Relaxed structures from a DFT study of the aqueous cleavage of the Si-Si bond of SiH2(SiH3)-SiH3 (a cluster model of silicon) by HF with H3O⁺; 3 further explicit waters, its parts already together

They can include metastable forms and fragments. Learned potentials proposed many of the starting structures.

The reactants' complex (1 F, 18 H, 4 O and 3 Si atoms, charge +1, singlet), relaxed in B3LYP-D4 in a continuum of water:
26
pbc="F F F"
Si -1.648 0.71 -2.35
Si -2.017 0.058 -0.125
Si -2.008 1.937 1.282
F 1.296 -2.175 2.165
O 1.736 1.144 -0.13
O 0.926 -2.956 -0.227
O 1.499 -1.071 -1.684
O 1.084 0.175 2.294
H -1.529 -0.464 -3.254
H -2.787 1.546 -2.818
H -0.406 1.52 -2.454
H -0.974 -0.908 0.306
H -3.338 -0.623 -0.029
H -3.149 2.826 0.934
H -0.75 2.707 1.106
H -2.135 1.551 2.712
H 1.054 -2.667 0.734
H 1.336 0.581 1.419
H 2.635 1.514 -0.149
H 1.158 1.868 -0.425
H -0.022 -3.151 -0.343
H 1.185 -2.11 -0.882
H 1.608 -0.242 -1.147
H 2.349 -1.222 -2.128
H 1.213 -1.099 2.235
H 1.686 0.552 2.956

The products' complex (1 F, 18 H, 4 O and 3 Si atoms, charge +1, singlet), relaxed in B3LYP-D4 in a continuum of water:
26
pbc="F F F"
Si -0.829 1.864 0.113
Si 0.828 1.528 1.747
Si 3.029 1.471 -1.72
F 1.531 3.006 1.992
O 0.257 -1.952 -0.982
O -0.258 -0.97 1.504
O -2.481 -1.959 -1.197
O -2.748 -1.367 1.204
H -0.734 3.246 -0.425
H -2.179 1.68 0.704
H -0.661 0.905 -1.006
H 0.327 1.161 3.09
H 1.957 0.671 1.322
H 2.331 0.172 -1.881
H 2.081 2.47 -1.168
H 4.172 1.307 -0.789
H -1.493 -1.954 -1.267
H 0.057 -1.378 0.656
H 0.702 -2.807 -1.098
H 0.77 -1.321 -1.515
H -2.72 -1.628 0.169
H 0.164 -1.476 2.217
H -3.075 -2.134 1.709
H -2.794 -1.258 -1.792
H 3.52 1.936 -3.04
H -1.753 -1.216 1.452
